Relaxed structures from a DFT study of interstitial Zn in Si (Fd-3m)

They can include metastable forms and reference structures, such as a clean host or a free molecule. Learned potentials proposed many of the starting structures, and made any amorphous part.

A periodic cell (Si216Zn), relaxed in HSE06:
217
Lattice="16.3327 0 0 0 0 16.3327 0 -16.3327 0" pbc="T T T"
Si 6.123 -15.652 0.681
Si 0.695 -15.647 0.686
Si 11.508 -15.591 0.742
Si 3.404 -12.927 0.681
Si 8.826 -12.909 0.679
Si 14.297 -12.916 0.686
Si 0.683 -10.207 0.681
Si 6.12 -10.203 0.681
Si 11.568 -10.207 0.681
Si 3.407 -7.491 0.681
Si 8.844 -7.488 0.681
Si 14.292 -7.487 0.681
Si 0.701 -4.785 0.679
Si 6.123 -4.767 0.681
Si 11.563 -4.779 0.686
Si 14.352 -2.103 0.742
Si 3.404 -2.043 0.681
Si 8.832 -2.048 0.686
Si 4.762 -14.291 2.043
Si 15.652 -14.292 2.042
Si 2.041 -11.569 2.042
Si 7.475 -11.558 2.045
Si 12.928 -11.564 2.046
Si 4.763 -8.847 2.043
Si 10.207 -8.846 2.043
Si 15.653 -8.849 2.043
Si 2.052 -6.136 2.045
Si 7.486 -6.125 2.042
Si 12.932 -6.13 2.046
Si 4.765 -3.404 2.043
Si 10.208 -3.403 2.042
Si 2.046 -0.683 2.046
Si 7.48 -0.679 2.046
Si 10.146 -14.23 2.104
Si 15.714 -3.465 2.104
Si 12.93 -0.681 2.075
Si 3.404 -15.653 3.406
Si 8.825 -15.654 3.424
Si 14.297 -15.647 3.417
Si 0.68 -12.93 3.403
Si 6.122 -12.929 3.404
Si 11.57 -12.909 3.424
Si 3.402 -10.208 3.403
Si 8.846 -10.206 3.404
Si 14.291 -10.207 3.406
Si 0.681 -7.489 3.404
Si 6.125 -7.486 3.403
Si 11.569 -7.488 3.406
Si 3.405 -4.765 3.404
Si 8.847 -4.764 3.403
Si 14.289 -4.785 3.424
Si 0.701 -2.04 3.424
Si 6.123 -2.042 3.406
Si 11.563 -2.047 3.417
Si 2.041 -14.292 4.764
Si 7.475 -14.288 4.775
Si 12.928 -14.288 4.769
Si 4.762 -11.569 4.764
Si 10.205 -11.558 4.775
Si 15.652 -11.569 4.764
Si 2.042 -8.849 4.764
Si 7.485 -8.846 4.764
Si 12.93 -8.847 4.767
Si 4.765 -6.126 4.764
Si 10.208 -6.125 4.764
Si 15.655 -6.136 4.775
Si 2.052 -3.406 4.775
Si 7.486 -3.403 4.764
Si 12.932 -3.407 4.769
Si 4.763 -0.681 4.767
Si 10.204 -0.679 4.769
Si 15.656 -0.683 4.769
Si 0.683 -15.653 6.126
Si 6.119 -15.652 6.13
Si 11.568 -15.652 6.126
Si 3.402 -12.93 6.125
Si 8.845 -12.929 6.128
Si 14.291 -12.927 6.126
Si 0.68 -10.208 6.125
Si 6.124 -10.208 6.125
Si 11.568 -10.203 6.13
Si 3.403 -7.486 6.125
Si 8.847 -7.486 6.125
Si 14.291 -7.491 6.13
Si 0.681 -4.765 6.128
Si 6.125 -4.764 6.125
Si 11.569 -4.767 6.126
Si 3.407 -2.042 6.13
Si 8.844 -2.042 6.126
Si 14.292 -2.043 6.126
Si 4.763 -14.29 7.486
Si 10.207 -14.291 7.487
Si 15.653 -14.291 7.485
Si 2.042 -11.569 7.485
Si 7.485 -11.569 7.487
Si 12.93 -11.567 7.486
Si 4.763 -8.847 7.486
Si 10.207 -8.847 7.486
Si 15.653 -8.847 7.486
Si 2.042 -6.126 7.487
Si 7.485 -6.126 7.485
Si 12.93 -6.128 7.486
Si 4.763 -3.404 7.486
Si 10.207 -3.404 7.485
Si 15.653 -3.404 7.487
Si 2.044 -0.681 7.486
Si 7.483 -0.681 7.486
Si 12.93 -0.681 7.486
Si 3.407 -15.652 8.842
Si 8.844 -15.653 8.846
Si 14.292 -15.652 8.846
Si 0.681 -12.929 8.844
Si 6.125 -12.93 8.847
Si 11.569 -12.927 8.846
Si 3.403 -10.208 8.847
Si 8.847 -10.208 8.847
Si 14.291 -10.203 8.842
Si 0.68 -7.486 8.847
Si 6.124 -7.486 8.847
Si 11.568 -7.491 8.842
Si 3.402 -4.764 8.847
Si 8.846 -4.765 8.845
Si 14.291 -4.767 8.846
Si 0.683 -2.042 8.846
Si 6.12 -2.042 8.842
Si 11.568 -2.043 8.846
Si 2.052 -14.288 10.197
Si 7.486 -14.292 10.208
Si 12.932 -14.288 10.203
Si 4.765 -11.569 10.208
Si 10.208 -11.569 10.208
Si 15.655 -11.558 10.197
Si 2.042 -8.846 10.208
Si 7.485 -8.849 10.208
Si 12.93 -8.847 10.205
Si 4.762 -6.126 10.208
Si 10.205 -6.136 10.197
Si 15.652 -6.125 10.208
Si 2.041 -3.403 10.208
Si 7.475 -3.406 10.197
Si 12.928 -3.407 10.203
Si 4.764 -0.681 10.205
Si 10.204 -0.683 10.203
Si 15.656 -0.679 10.203
Si 0.701 -15.654 11.548
Si 14.29 -12.909 11.548
Si 11.57 -4.785 11.548
Si 8.826 -2.041 11.548
Si 6.123 -15.653 11.566
Si 11.563 -15.647 11.555
Si 3.405 -12.929 11.568
Si 8.847 -12.93 11.569
Si 0.681 -10.206 11.568
Si 6.125 -10.208 11.569
Si 11.569 -10.207 11.566
Si 3.402 -7.486 11.569
Si 8.845 -7.489 11.568
Si 14.291 -7.488 11.566
Si 0.68 -4.764 11.569
Si 6.122 -4.765 11.568
Si 3.404 -2.042 11.566
Si 14.297 -2.047 11.555
Si 4.765 -14.291 12.929
Si 10.208 -14.292 12.93
Si 15.714 -14.23 12.869
Si 2.052 -11.558 12.927
Si 7.486 -11.569 12.93
Si 12.932 -11.564 12.926
Si 4.763 -8.847 12.929
Si 10.207 -8.849 12.929
Si 15.653 -8.846 12.929
Si 2.041 -6.125 12.93
Si 7.475 -6.136 12.927
Si 12.928 -6.13 12.926
Si 10.146 -3.465 12.868
Si 4.762 -3.404 12.929
Si 15.652 -3.403 12.93
Si 2.047 -0.679 12.926
Si 7.481 -0.683 12.926
Si 12.93 -0.681 12.897
Si 14.352 -15.592 14.23
Si 11.508 -2.103 14.23
Si 3.404 -15.652 14.291
Si 8.832 -15.647 14.286
Si 0.701 -12.909 14.293
Si 6.123 -12.927 14.291
Si 11.563 -12.916 14.286
Si 3.407 -10.203 14.291
Si 8.844 -10.207 14.291
Si 14.292 -10.207 14.291
Si 0.683 -7.487 14.291
Si 6.12 -7.491 14.291
Si 11.568 -7.487 14.291
Si 3.404 -4.767 14.291
Si 8.825 -4.785 14.293
Si 14.297 -4.779 14.286
Si 0.695 -2.047 14.286
Si 6.123 -2.043 14.291
Si 2.047 -14.287 15.65
Si 7.481 -14.288 15.655
Si 12.93 -14.258 15.652
Si 4.764 -11.567 15.652
Si 10.204 -11.564 15.654
Si 15.656 -11.564 15.65
Si 2.044 -8.847 15.652
Si 7.483 -8.847 15.652
Si 12.93 -8.847 15.652
Si 4.763 -6.128 15.652
Si 10.204 -6.13 15.65
Si 15.656 -6.13 15.655
Si 2.046 -3.407 15.654
Si 7.48 -3.407 15.65
Si 12.93 -3.437 15.652
Si 4.764 -0.681 15.652
Si 10.174 -0.681 15.652
Zn 12.93 -0.681 15.652
Si 15.686 -0.681 15.652

A periodic cell (Si216Zn, charge +1, net moment 1 μB), relaxed in HSE06:
217
Lattice="16.3327 0 0 0 0 16.3327 0 -16.3327 0" pbc="T T T"
Si 6.121 -15.652 0.682
Si 0.694 -15.641 0.692
Si 11.505 -15.589 0.744
Si 3.405 -12.927 0.682
Si 8.826 -12.91 0.675
Si 14.302 -12.916 0.692
Si 0.683 -10.206 0.682
Si 6.12 -10.204 0.681
Si 11.568 -10.205 0.682
Si 3.407 -7.491 0.681
Si 8.843 -7.488 0.683
Si 14.292 -7.49 0.682
Si 0.701 -4.785 0.675
Si 6.122 -4.767 0.683
Si 11.557 -4.778 0.692
Si 8.833 -2.053 0.692
Si 14.355 -2.106 0.745
Si 3.406 -2.043 0.682
Si 4.763 -14.29 2.043
Si 15.657 -14.287 2.047
Si 2.043 -11.568 2.042
Si 7.475 -11.559 2.046
Si 12.928 -11.562 2.045
Si 4.763 -8.847 2.044
Si 10.206 -8.846 2.043
Si 15.653 -8.848 2.043
Si 2.052 -6.136 2.046
Si 7.484 -6.127 2.042
Si 12.932 -6.133 2.045
Si 4.764 -3.405 2.043
Si 10.203 -3.408 2.047
Si 2.049 -0.683 2.045
Si 7.478 -0.679 2.045
Si 10.145 -14.229 2.104
Si 15.714 -3.465 2.104
Si 12.93 -0.681 2.082
Si 3.405 -15.651 3.406
Si 8.826 -15.658 3.423
Si 14.302 -15.641 3.417
Si 0.685 -12.926 3.407
Si 6.121 -12.929 3.405
Si 11.574 -12.91 3.423
Si 3.403 -10.208 3.404
Si 8.845 -10.205 3.405
Si 14.292 -10.206 3.406
Si 0.682 -7.489 3.405
Si 6.124 -7.487 3.404
Si 11.567 -7.488 3.406
Si 3.405 -4.766 3.405
Si 8.842 -4.768 3.407
Si 14.285 -4.785 3.423
Si 11.557 -2.053 3.417
Si 0.701 -2.036 3.423
Si 6.122 -2.044 3.406
Si 2.043 -14.291 4.765
Si 7.475 -14.287 4.774
Si 12.928 -14.288 4.772
Si 4.762 -11.568 4.765
Si 10.203 -11.559 4.775
Si 15.652 -11.568 4.766
Si 2.043 -8.848 4.765
Si 7.484 -8.846 4.765
Si 12.93 -8.847 4.766
Si 4.765 -6.127 4.765
Si 10.207 -6.127 4.766
Si 15.657 -6.136 4.774
Si 2.052 -3.408 4.774
Si 7.484 -3.404 4.766
Si 12.932 -3.406 4.772
Si 4.763 -0.681 4.766
Si 10.205 -0.679 4.772
Si 15.655 -0.683 4.771
Si 0.683 -15.651 6.127
Si 6.12 -15.653 6.129
Si 11.568 -15.652 6.129
Si 3.403 -12.929 6.126
Si 8.845 -12.929 6.128
Si 14.293 -12.927 6.127
Si 0.681 -10.208 6.126
Si 6.124 -10.208 6.125
Si 11.569 -10.204 6.13
Si 3.403 -7.487 6.125
Si 8.845 -7.487 6.126
Si 14.291 -7.491 6.129
Si 0.682 -4.766 6.128
Si 6.124 -4.765 6.126
Si 11.567 -4.767 6.127
Si 3.407 -2.042 6.13
Si 8.843 -2.044 6.127
Si 14.292 -2.043 6.128
Si 4.763 -14.29 7.486
Si 10.206 -14.29 7.487
Si 15.654 -14.29 7.485
Si 2.043 -11.568 7.485
Si 7.484 -11.568 7.487
Si 12.93 -11.567 7.486
Si 4.763 -8.847 7.486
Si 10.206 -8.847 7.486
Si 15.654 -8.847 7.486
Si 2.043 -6.126 7.487
Si 7.484 -6.127 7.485
Si 12.93 -6.127 7.486
Si 4.763 -3.405 7.486
Si 10.206 -3.405 7.485
Si 15.653 -3.404 7.487
Si 2.044 -0.681 7.486
Si 7.483 -0.681 7.486
Si 12.93 -0.681 7.486
Si 3.407 -15.652 8.843
Si 8.843 -15.651 8.845
Si 14.292 -15.652 8.843
Si 0.682 -12.929 8.844
Si 6.124 -12.929 8.846
Si 11.567 -12.927 8.845
Si 3.403 -10.208 8.847
Si 8.846 -10.208 8.847
Si 14.291 -10.204 8.843
Si 0.681 -7.487 8.846
Si 6.124 -7.487 8.847
Si 11.569 -7.491 8.843
Si 3.403 -4.765 8.847
Si 8.845 -4.766 8.844
Si 14.292 -4.767 8.845
Si 0.683 -2.043 8.845
Si 6.12 -2.042 8.843
Si 11.568 -2.043 8.844
Si 2.052 -14.287 10.198
Si 7.484 -14.291 10.207
Si 12.932 -14.289 10.201
Si 4.765 -11.568 10.207
Si 10.207 -11.568 10.207
Si 15.657 -11.559 10.198
Si 2.043 -8.846 10.207
Si 7.484 -8.848 10.207
Si 12.93 -8.847 10.206
Si 4.762 -6.126 10.207
Si 10.203 -6.136 10.198
Si 15.652 -6.127 10.207
Si 2.043 -3.403 10.207
Si 7.475 -3.408 10.198
Si 12.928 -3.406 10.201
Si 4.763 -0.681 10.206
Si 10.205 -0.683 10.201
Si 15.655 -0.679 10.2
Si 0.701 -15.658 11.549
Si 14.285 -12.91 11.549
Si 11.574 -4.785 11.549
Si 8.826 -2.036 11.549
Si 6.122 -15.651 11.566
Si 11.557 -15.641 11.555
Si 3.406 -12.929 11.567
Si 8.842 -12.926 11.565
Si 0.682 -10.205 11.567
Si 6.124 -10.208 11.568
Si 11.567 -10.206 11.566
Si 3.403 -7.487 11.568
Si 8.845 -7.489 11.568
Si 14.293 -7.489 11.566
Si 0.685 -4.768 11.565
Si 6.121 -4.766 11.568
Si 14.302 -2.054 11.555
Si 3.405 -2.043 11.566
Si 4.764 -14.29 12.929
Si 10.203 -14.287 12.925
Si 15.714 -14.229 12.868
Si 2.052 -11.559 12.926
Si 7.484 -11.568 12.93
Si 12.932 -11.562 12.927
Si 4.763 -8.847 12.929
Si 10.206 -8.848 12.929
Si 15.654 -8.846 12.929
Si 2.043 -6.127 12.93
Si 7.475 -6.136 12.926
Si 12.928 -6.133 12.927
Si 10.145 -3.465 12.868
Si 4.763 -3.404 12.929
Si 15.657 -3.408 12.925
Si 2.049 -0.679 12.927
Si 7.478 -0.683 12.927
Si 12.93 -0.681 12.89
Si 14.355 -15.589 14.228
Si 11.505 -2.106 14.228
Si 3.406 -15.652 14.29
Si 8.833 -15.641 14.28
Si 0.701 -12.91 14.297
Si 6.122 -12.927 14.29
Si 11.557 -12.916 14.28
Si 3.407 -10.204 14.291
Si 8.843 -10.206 14.29
Si 14.292 -10.205 14.29
Si 0.684 -7.488 14.29
Si 6.12 -7.491 14.291
Si 11.568 -7.49 14.291
Si 3.405 -4.767 14.29
Si 8.826 -4.785 14.297
Si 14.302 -4.778 14.28
Si 0.694 -2.053 14.28
Si 6.121 -2.043 14.291
Si 2.049 -14.289 15.65
Si 7.478 -14.288 15.654
Si 12.93 -14.251 15.652
Si 4.763 -11.567 15.652
Si 10.205 -11.562 15.654
Si 15.655 -11.562 15.65
Si 2.044 -8.847 15.652
Si 7.483 -8.847 15.653
Si 12.93 -8.847 15.652
Si 4.763 -6.127 15.652
Si 10.205 -6.133 15.65
Si 15.655 -6.133 15.654
Si 2.049 -3.406 15.654
Si 7.478 -3.406 15.651
Si 12.93 -3.443 15.652
Si 4.763 -0.681 15.652
Si 10.167 -0.681 15.652
Zn 12.93 -0.681 15.652
Si 15.692 -0.681 15.652

A periodic cell (Si216Zn, charge +2), relaxed in HSE06:
217
Lattice="16.3327 0 0 0 0 16.3327 0 -16.3327 0" pbc="T T T"
Si 0.745 -15.587 0.616
Si 14.227 -2.106 0.616
Si 6.13 -15.651 0.68
Si 11.555 -15.634 0.663
Si 3.422 -12.91 0.692
Si 8.844 -12.927 0.677
Si 14.273 -12.917 0.663
Si 0.681 -10.202 0.68
Si 6.128 -10.204 0.681
Si 11.565 -10.205 0.677
Si 3.406 -7.489 0.677
Si 8.843 -7.489 0.681
Si 14.29 -7.492 0.68
Si 0.698 -4.777 0.663
Si 6.128 -4.767 0.677
Si 11.549 -4.783 0.692
Si 3.416 -2.06 0.663
Si 8.841 -2.042 0.68
Si 4.774 -14.29 2.04
Si 10.198 -14.29 2.044
Si 15.652 -14.244 2.042
Si 2.043 -11.559 2.04
Si 7.486 -11.568 2.042
Si 12.928 -11.559 2.043
Si 4.765 -8.847 2.042
Si 10.206 -8.847 2.042
Si 15.652 -8.847 2.042
Si 2.043 -6.135 2.044
Si 7.486 -6.126 2.042
Si 12.928 -6.135 2.04
Si 4.774 -3.404 2.043
Si 10.198 -3.404 2.04
Si 15.652 -3.45 2.042
Si 2.088 -0.68 2.042
Si 7.486 -0.681 2.042
Si 12.883 -0.681 2.042
Zn 15.653 -0.68 2.041
Si 8.841 -15.651 3.404
Si 3.416 -15.634 3.421
Si 0.699 -12.917 3.421
Si 6.127 -12.927 3.406
Si 11.549 -12.91 3.392
Si 3.406 -10.205 3.406
Si 8.843 -10.204 3.402
Si 14.29 -10.202 3.404
Si 0.681 -7.491 3.404
Si 6.128 -7.49 3.402
Si 11.565 -7.489 3.406
Si 3.422 -4.784 3.392
Si 8.844 -4.767 3.406
Si 14.273 -4.777 3.421
Si 11.555 -2.06 3.421
Si 6.13 -2.042 3.404
Si 14.227 -15.588 3.467
Si 0.745 -2.106 3.467
Si 2.052 -14.281 4.774
Si 7.485 -14.289 4.766
Si 12.867 -14.228 4.827
Si 4.767 -11.566 4.765
Si 10.198 -11.559 4.771
Si 15.65 -11.559 4.765
Si 2.044 -8.847 4.766
Si 7.486 -8.847 4.766
Si 12.928 -8.847 4.766
Si 4.773 -6.134 4.77
Si 10.205 -6.128 4.765
Si 15.654 -6.135 4.765
Si 2.105 -3.466 4.827
Si 7.486 -3.405 4.766
Si 12.919 -3.413 4.774
Si 4.774 -0.682 4.765
Si 10.198 -0.679 4.765
Si 15.652 -0.681 4.811
Si 11.549 -15.663 6.144
Si 0.698 -15.634 6.139
Si 6.128 -15.649 6.128
Si 3.412 -12.921 6.134
Si 8.843 -12.928 6.127
Si 14.302 -12.91 6.145
Si 0.684 -10.205 6.128
Si 6.126 -10.206 6.127
Si 11.567 -10.204 6.127
Si 3.405 -7.489 6.127
Si 8.845 -7.487 6.127
Si 14.288 -7.489 6.128
Si 0.669 -4.783 6.144
Si 6.128 -4.766 6.127
Si 11.559 -4.773 6.134
Si 14.273 -2.06 6.139
Si 3.422 -2.031 6.145
Si 8.844 -2.045 6.128
Si 4.767 -14.29 7.489
Si 10.198 -14.285 7.495
Si 15.65 -14.29 7.496
Si 2.043 -11.566 7.489
Si 7.485 -11.567 7.488
Si 12.923 -11.56 7.495
Si 4.766 -8.848 7.488
Si 10.206 -8.846 7.488
Si 15.652 -8.847 7.487
Si 2.048 -6.134 7.495
Si 7.487 -6.127 7.488
Si 12.929 -6.128 7.489
Si 4.773 -3.409 7.495
Si 10.205 -3.404 7.489
Si 15.654 -3.404 7.496
Si 2.043 -0.682 7.496
Si 7.486 -0.681 7.487
Si 12.928 -0.679 7.496
Si 3.406 -15.649 8.85
Si 0.684 -12.927 8.85
Si 6.126 -12.928 8.848
Si 3.404 -10.206 8.848
Si 8.846 -10.207 8.848
Si 6.125 -7.487 8.848
Si 11.567 -7.487 8.848
Si 8.845 -4.766 8.848
Si 14.288 -4.767 8.85
Si 11.565 -2.045 8.85
Si 8.843 -15.653 8.851
Si 14.29 -15.651 8.853
Si 11.567 -12.928 8.851
Si 14.291 -10.204 8.851
Si 0.68 -7.489 8.851
Si 3.405 -4.766 8.851
Si 0.681 -2.042 8.853
Si 6.128 -2.041 8.851
Si 2.044 -14.289 10.208
Si 7.486 -14.289 10.208
Si 12.928 -14.289 10.208
Si 4.766 -11.567 10.207
Si 10.206 -11.567 10.209
Si 15.652 -11.568 10.208
Si 2.044 -8.847 10.208
Si 7.486 -8.847 10.208
Si 12.928 -8.847 10.208
Si 4.766 -6.127 10.209
Si 10.206 -6.127 10.207
Si 15.652 -6.126 10.208
Si 2.044 -3.405 10.208
Si 7.486 -3.405 10.208
Si 12.928 -3.405 10.208
Si 4.765 -0.681 10.208
Si 10.206 -0.681 10.208
Si 15.652 -0.681 10.208
Si 0.681 -15.651 11.564
Si 6.128 -15.653 11.565
Si 11.565 -15.649 11.566
Si 3.405 -12.928 11.566
Si 8.845 -12.928 11.568
Si 14.287 -12.927 11.566
Si 0.68 -10.204 11.565
Si 6.125 -10.207 11.568
Si 11.567 -10.206 11.568
Si 3.404 -7.487 11.568
Si 8.846 -7.487 11.568
Si 14.291 -7.49 11.565
Si 0.684 -4.767 11.566
Si 6.126 -4.766 11.568
Si 11.567 -4.766 11.565
Si 3.406 -2.045 11.566
Si 8.843 -2.041 11.566
Si 14.29 -2.042 11.564
Si 4.773 -14.285 12.921
Si 10.205 -14.29 12.927
Si 15.654 -14.29 12.92
Si 2.048 -11.559 12.921
Si 7.487 -11.567 12.928
Si 12.929 -11.566 12.927
Si 4.766 -8.846 12.928
Si 10.206 -8.848 12.928
Si 15.652 -8.847 12.929
Si 2.043 -6.128 12.927
Si 7.485 -6.127 12.928
Si 12.923 -6.134 12.921
Si 4.767 -3.404 12.927
Si 10.198 -3.409 12.921
Si 15.65 -3.404 12.92
Si 2.043 -0.679 12.92
Si 7.486 -0.681 12.929
Si 12.928 -0.682 12.92
Si 3.422 -15.663 14.271
Si 8.844 -15.649 14.288
Si 14.273 -15.634 14.278
Si 0.669 -12.91 14.271
Si 6.128 -12.928 14.289
Si 11.559 -12.921 14.282
Si 3.405 -10.204 14.289
Si 8.845 -10.207 14.289
Si 14.288 -10.205 14.288
Si 0.684 -7.489 14.288
Si 6.126 -7.487 14.289
Si 11.567 -7.489 14.289
Si 3.412 -4.773 14.282
Si 8.843 -4.766 14.289
Si 14.302 -4.784 14.271
Si 0.699 -2.06 14.278
Si 6.127 -2.045 14.288
Si 11.549 -2.031 14.271
Si 12.919 -14.281 15.642
Si 2.105 -14.227 15.589
Si 4.773 -11.559 15.646
Si 7.486 -8.847 15.65
Si 12.928 -8.847 15.65
Si 10.198 -6.134 15.646
Si 12.867 -3.466 15.589
Si 2.052 -3.413 15.642
Si 7.485 -3.405 15.65
Si 15.652 -0.68 15.606
Si 7.486 -14.289 15.65
Si 10.205 -11.566 15.651
Si 15.654 -11.559 15.651
Si 2.044 -8.847 15.65
Si 4.767 -6.128 15.651
Si 15.65 -6.135 15.651
Si 4.774 -0.679 15.651
Si 10.198 -0.682 15.651

A periodic cell (Si216Zn, charge +2), relaxed in HSE06:
217
Lattice="16.3327 0 0 0 0 16.3327 0 -16.3327 0" pbc="T T T"
Si 6.119 -15.652 0.681
Si 0.694 -15.634 0.698
Si 11.505 -15.588 0.744
Si 3.406 -12.927 0.684
Si 8.827 -12.911 0.669
Si 14.309 -12.917 0.698
Si 0.684 -10.205 0.684
Si 6.121 -10.205 0.68
Si 11.568 -10.203 0.681
Si 3.407 -7.49 0.68
Si 8.844 -7.489 0.684
Si 14.292 -7.492 0.681
Si 0.701 -4.784 0.669
Si 6.122 -4.768 0.684
Si 11.551 -4.778 0.698
Si 8.833 -2.06 0.698
Si 14.356 -2.107 0.745
Si 3.408 -2.043 0.681
Si 4.764 -14.289 2.043
Si 2.045 -11.566 2.042
Si 7.477 -11.56 2.048
Si 12.928 -11.559 2.043
Si 4.764 -8.847 2.043
Si 10.206 -8.847 2.043
Si 15.655 -8.848 2.043
Si 2.051 -6.135 2.048
Si 7.483 -6.128 2.042
Si 12.932 -6.135 2.043
Si 4.764 -3.405 2.043
Si 2.052 -0.683 2.043
Si 7.476 -0.679 2.043
Si 15.663 -14.281 2.052
Si 10.145 -14.228 2.104
Si 15.716 -3.466 2.105
Si 10.198 -3.413 2.052
Si 12.93 -0.681 2.088
Si 8.827 -15.664 3.422
Si 3.406 -15.649 3.406
Si 14.309 -15.634 3.416
Si 0.69 -12.921 3.412
Si 6.121 -12.928 3.405
Si 11.58 -12.911 3.422
Si 3.404 -10.207 3.404
Si 8.845 -10.205 3.405
Si 14.295 -10.205 3.406
Si 0.683 -7.49 3.405
Si 6.123 -7.488 3.404
Si 11.566 -7.489 3.406
Si 3.406 -4.766 3.405
Si 8.838 -4.773 3.412
Si 14.28 -4.784 3.422
Si 11.551 -2.06 3.416
Si 0.7 -2.031 3.422
Si 6.122 -2.045 3.406
Si 2.045 -14.29 4.767
Si 7.476 -14.285 4.773
Si 12.928 -14.29 4.773
Si 4.763 -11.567 4.765
Si 10.201 -11.56 4.773
Si 15.653 -11.566 4.767
Si 2.044 -8.848 4.765
Si 7.484 -8.846 4.765
Si 12.93 -8.847 4.765
Si 4.765 -6.127 4.765
Si 10.207 -6.128 4.767
Si 15.659 -6.135 4.773
Si 2.051 -3.41 4.773
Si 7.483 -3.404 4.767
Si 12.932 -3.405 4.773
Si 4.764 -0.681 4.765
Si 10.206 -0.679 4.773
Si 15.654 -0.683 4.773
Si 6.121 -15.653 6.128
Si 11.568 -15.652 6.13
Si 0.684 -15.649 6.127
Si 3.404 -12.929 6.126
Si 8.845 -12.928 6.128
Si 14.295 -12.927 6.127
Si 0.683 -10.207 6.126
Si 6.124 -10.208 6.125
Si 11.57 -10.205 6.128
Si 3.404 -7.487 6.125
Si 8.845 -7.488 6.126
Si 14.291 -7.49 6.128
Si 0.683 -4.766 6.128
Si 6.123 -4.766 6.126
Si 11.566 -4.768 6.127
Si 3.406 -2.042 6.128
Si 8.844 -2.045 6.127
Si 14.292 -2.043 6.13
Si 4.764 -14.289 7.485
Si 10.206 -14.289 7.486
Si 15.655 -14.289 7.485
Si 2.044 -11.567 7.484
Si 7.484 -11.567 7.486
Si 12.93 -11.568 7.485
Si 4.764 -8.847 7.485
Si 10.206 -8.847 7.485
Si 15.655 -8.847 7.485
Si 2.044 -6.127 7.486
Si 7.484 -6.127 7.484
Si 12.93 -6.126 7.485
Si 4.764 -3.405 7.485
Si 10.206 -3.405 7.485
Si 15.655 -3.405 7.486
Si 2.043 -0.681 7.485
Si 7.485 -0.681 7.485
Si 12.93 -0.681 7.485
Si 3.406 -15.653 8.843
Si 14.292 -15.652 8.841
Si 8.844 -15.649 8.844
Si 0.683 -12.928 8.843
Si 6.123 -12.929 8.845
Si 11.566 -12.927 8.844
Si 3.404 -10.207 8.846
Si 8.845 -10.207 8.845
Si 14.291 -10.205 8.843
Si 0.683 -7.488 8.845
Si 6.124 -7.487 8.846
Si 11.57 -7.49 8.843
Si 3.404 -4.766 8.845
Si 8.845 -4.766 8.843
Si 14.295 -4.768 8.844
Si 0.684 -2.045 8.844
Si 6.121 -2.042 8.843
Si 11.568 -2.043 8.841
Si 2.051 -14.285 10.198
Si 7.483 -14.29 10.204
Si 12.932 -14.29 10.197
Si 4.765 -11.567 10.205
Si 10.207 -11.566 10.204
Si 15.659 -11.56 10.198
Si 2.044 -8.846 10.205
Si 7.484 -8.848 10.205
Si 12.93 -8.847 10.206
Si 4.763 -6.127 10.205
Si 10.201 -6.135 10.198
Si 15.653 -6.128 10.204
Si 2.045 -3.404 10.204
Si 7.476 -3.41 10.198
Si 12.928 -3.405 10.197
Si 4.764 -0.681 10.206
Si 10.206 -0.683 10.197
Si 15.654 -0.679 10.197
Si 0.7 -15.664 11.549
Si 14.28 -12.911 11.549
Si 11.58 -4.784 11.549
Si 8.827 -2.031 11.549
Si 6.122 -15.649 11.565
Si 11.551 -15.634 11.555
Si 3.406 -12.928 11.566
Si 8.838 -12.921 11.559
Si 0.683 -10.205 11.566
Si 6.123 -10.207 11.567
Si 11.566 -10.205 11.565
Si 3.404 -7.488 11.567
Si 8.845 -7.49 11.566
Si 14.295 -7.489 11.565
Si 0.69 -4.773 11.559
Si 6.121 -4.766 11.566
Si 14.309 -2.06 11.555
Si 3.406 -2.045 11.565
Si 4.764 -14.289 12.927
Si 10.198 -14.281 12.919
Si 15.716 -14.228 12.866
Si 2.051 -11.56 12.923
Si 7.483 -11.566 12.929
Si 12.932 -11.559 12.928
Si 4.764 -8.847 12.927
Si 10.206 -8.848 12.927
Si 15.655 -8.847 12.927
Si 2.045 -6.128 12.929
Si 7.476 -6.135 12.923
Si 12.928 -6.135 12.928
Si 10.145 -3.466 12.866
Si 4.764 -3.405 12.927
Si 15.663 -3.413 12.919
Si 2.052 -0.679 12.928
Si 7.476 -0.683 12.928
Si 12.93 -0.681 12.883
Si 14.356 -15.588 14.226
Si 11.504 -2.106 14.226
Si 3.408 -15.652 14.29
Si 8.833 -15.634 14.273
Si 0.7 -12.911 14.302
Si 6.122 -12.927 14.287
Si 11.551 -12.917 14.273
Si 3.406 -10.205 14.291
Si 8.843 -10.205 14.287
Si 14.292 -10.203 14.29
Si 0.684 -7.489 14.287
Si 6.121 -7.49 14.291
Si 11.568 -7.492 14.29
Si 3.406 -4.768 14.287
Si 8.827 -4.784 14.302
Si 14.309 -4.778 14.273
Si 0.694 -2.06 14.273
Si 6.119 -2.043 14.29
Si 2.052 -14.29 15.65
Si 15.654 -11.559 15.65
Si 10.206 -6.135 15.65
Si 7.476 -3.405 15.65
Si 7.476 -14.29 15.654
Si 12.93 -14.245 15.652
Si 4.764 -11.568 15.652
Si 10.206 -11.559 15.654
Si 2.043 -8.847 15.652
Si 7.485 -8.847 15.652
Si 12.93 -8.847 15.652
Si 4.764 -6.126 15.652
Si 15.654 -6.135 15.654
Si 2.052 -3.405 15.654
Si 12.93 -3.45 15.652
Si 4.764 -0.681 15.652
Si 10.161 -0.681 15.652
Zn 12.93 -0.681 15.652
Si 15.699 -0.681 15.652
